Relaxed structures from a DFT study of interstitial H in amorphous In-Ga-Zn oxide (In:Ga:Zn = 2:2:1)

They can include metastable forms and reference structures, such as a clean host or a free molecule. Learned potentials proposed many of the starting structures, and made any amorphous part.

A periodic cell (Ga28In28O98Zn14), relaxed in r2SCAN:
168
Lattice="12.855 0 0 0 12.855 0 0 0 12.855" pbc="T T T"
O 5.555 3.587 0.074
Ga 12.413 6.553 0.138
Zn 7.838 9.616 0.345
O 1.142 7.42 0.351
O 10.852 7.544 0.38
O 9.029 4.808 0.505
O 8.262 2.03 0.564
O 8.19 11.571 0.709
O 11.121 2.864 1.007
Ga 0.99 3.956 0.969
O 3.608 1.101 1.083
In 6.943 5.019 1.06
O 3.317 9.108 1.11
O 5.812 9.948 1.051
O 1.001 10.325 1.233
O 12.606 0.274 1.29
O 5.063 5.992 1.257
O 10.989 10.683 1.402
In 6.138 11.923 1.381
Ga 1.771 0.755 1.457
In 5.315 2.174 1.588
O 12.617 5.264 1.56
O 2.541 4.698 1.787
Ga 1.445 8.583 1.807
Zn 10.669 4.753 1.892
O 1.264 2.477 2.046
O 8.531 9.096 2.091
Ga 12.669 11.415 2.053
Ga 11.415 1.427 2.173
In 10.644 8.477 2.253
O 7.627 6.376 2.423
O 6.568 0.754 2.526
Ga 4.427 9.722 2.528
O 9.812 0.543 2.574
O 6.857 3.551 2.609
In 8.34 2.017 2.736
In 9.292 11.339 2.672
Zn 4.484 6.621 2.97
Ga 7.231 8.083 2.954
O 12.684 8.602 2.958
O 4.732 11.564 3.02
Zn 1.251 5.809 3.088
O 1.883 12.781 3.103
O 10.499 6.525 3.201
O 2.302 7.45 3.161
Ga 2.603 3.248 3.258
O 5.443 8.357 3.254
O 4.335 2.685 3.398
O 9.653 3.702 3.355
O 12.276 11.753 3.8
O 11.918 1.86 3.927
O 10.195 9.82 3.922
O 3.035 9.945 3.92
In 8.69 5.554 3.977
O 7.667 11.437 3.998
Ga 3.033 11.813 4.177
O 2.448 4.763 4.396
In 6.026 12.837 4.418
In 5.941 3.665 4.491
O 12.762 5.165 4.489
O 5.217 5.76 4.615
O 7.853 7.6 4.698
Ga 2.256 8.49 4.734
In 12.153 9.917 4.718
In 0.484 0.55 4.774
O 7.237 1.789 4.849
Ga 11.483 6.424 4.82
O 1.757 2.374 4.891
In 10.97 3.339 5.034
Zn 9.363 8.601 5.226
O 4.136 0.05 5.385
O 7.488 4.802 5.556
O 1.715 11.891 5.581
Ga 1.106 4.096 5.652
O 10.212 5.312 5.654
O 11.267 8.04 5.657
O 3.391 7.564 5.831
O 0.882 9.051 5.848
Ga 8.135 11.369 5.784
O 9.384 12.784 5.938
Zn 3.331 1.839 5.981
In 3.708 5.395 6.028
Ga 8.382 1.5 6.238
O 4.809 3.181 6.203
In 6.54 6.735 6.186
O 6.512 11.995 6.404
O 9.496 2.932 6.496
O 12.441 3.447 6.591
O 8.746 9.857 6.565
O 11.6 10.722 6.727
Zn 4.677 11.622 6.896
Ga 8.817 4.765 7.001
O 12.699 0.357 7.064
O 2.096 4.75 7.094
Ga 12.489 8.305 7.248
O 5.769 8.392 7.315
Ga 3.9 8.507 7.312
O 0.054 6.569 7.398
O 8.306 6.623 7.356
In 1.075 11.237 7.385
O 2.228 1.83 7.639
O 5.16 5.453 7.641
O 3.43 10.267 7.562
In 10.722 12.754 7.555
Ga 10.202 9.925 7.666
Ga 5.757 3.673 7.763
Zn 11.929 4.99 7.816
O 8.063 1.029 7.98
In 0.181 2.142 8.25
O 7.567 3.889 8.202
Zn 1.701 6.25 8.312
O 10.784 8.324 8.309
O 0.465 9.536 8.473
O 10.123 5.206 8.555
O 3.223 7.478 8.635
Ga 9.447 7.097 8.679
O 10.733 1.607 8.775
O 5.255 2.248 8.841
O 4.763 12.281 8.797
O 9.928 11.251 8.907
In 3.402 1.053 9.03
In 6.584 0.29 9.124
Ga 6.407 8.458 9.064
In 8.854 2.57 9.196
O 12.752 3.985 9.299
O 8.176 8.925 9.275
O 2.032 12.054 9.259
In 4.422 6.211 9.741
O 6.449 6.74 9.774
In 3.629 10.603 9.796
Ga 8.662 10.518 10.06
O 1.743 6.076 10.232
O 5.195 9.276 10.195
O 0.19 1.535 10.335
Ga 0.262 9.57 10.3
Zn 10.616 5.001 10.488
O 7.495 11.815 10.515
O 7.315 1.789 10.573
O 9.542 6.846 10.596
Zn 11.175 1.553 10.713
O 4.316 4.457 10.751
Ga 0.746 4.657 10.763
In 0.931 12.649 10.941
O 3.785 1.396 10.999
In 5.437 2.746 10.99
O 9.947 3.199 10.974
O 12.228 8.155 10.951
O 2.012 9.535 10.971
O 12.385 11.133 11.03
Zn 7.701 7.026 11.15
Zn 2.027 7.582 11.423
Ga 10.524 8.17 11.511
O 9.577 9.8 11.589
O 10.08 0.328 11.717
O 12.083 5.326 11.667
O 3.901 7.043 11.725
O 4.024 11.216 11.827
In 7.966 0.399 12.122
O 1.738 4.003 12.171
Ga 3.94 0.16 12.345
In 4.985 8.714 12.37
In 10.792 11.408 12.351
O 7.003 8.058 12.483
O 5.84 0.473 12.706
O 1.963 12.614 12.678
Ga 9.572 3.131 12.812
In 3.739 5.076 12.768
Zn 2.41 10.531 12.778
